Crystal record: MoPd3Rh5 (Imm2)

MoPd3Rh5 was built from MoPd8 (I4/mmm; itself a constructed crystal) by replacing 62.5% of the Pd by Rh in an ordered pattern.

We optimised the atoms and lattice with plane-wave r2SCAN in our DFT code, keeping the symmetry. We then ran the hybrid HSE06 (our DFT code) on the result. For comparison we relaxed it with the machine-learned potential MACE-MPA-0.

Computing times, on virtual CPUs of a shared AMD EPYC server
Method | k-points | One run
r2SCAN (our DFT code) | 9×9×9 | 3.8 min on 1 CPU
r2SCAN (GPAW) | 9×9×9 | not given
r2SCAN-L (VASP) | 9×9×9 | not given
revTPSS (VASP) | 9×9×9 | not given
HSE06 (our DFT code) | 9×9×9 | 85 s on 16 CPUs
MACE-MPA-0 | n/a | under 1 s on 1 CPU
One run is the wall time to compute the 9-atom cell from scratch, at fixed geometry with those k-points, plus any analysis of its bands, orbitals and charges, which differs between methods.

HSE06 tends to make a metal's bands too wide and its moments too large, so a GGA is often nearer to measurement. The density of states is a broadened average over interpolated bands, and can be 20% or more from the value at the Fermi level itself.

The crystal is orthorhombic (Imm2). Its primitive cell in extended XYZ format, in Å:
9
Lattice="-4.0813 4.0935 1.9131 4.0813 -4.0935 1.9131 4.0813 4.0935 -1.9131" pbc="T T T"
Mo 8.121 0 0
Rh 2.773 2.768 0
Rh -1.308 1.326 1.913
Rh 2.717 0 0
Rh 4.059 -1.399 1.913
Rh 4.059 1.399 1.913
Pd 1.351 1.348 1.913
Pd 1.351 -1.348 1.913
Pd 5.446 0 0

Formation energy (eV/atom): r2SCAN gives −0.071, MACE-MPA-0 gives −0.054
Volume per atom (Å³): r2SCAN gives 14.21, MACE-MPA-0 gives 14.68
Bulk modulus (GPa): MACE-MPA-0 gives 223
Density of states within 0.4 eV of E_F (states/eV per atom): r2SCAN gives 0.97, HSE06 gives 0.70

It has no band gap in r2SCAN, and the states at the Fermi level are mainly Rh d and Pd d. It has none in HSE06 either.

At 0 K, MACE-MPA-0 finds no imaginary vibration in a supercell of 72 atoms. Its r2SCAN energy of mixing from MoPd8 and MoRh8 in the I4/mmm structure is +52 meV/atom.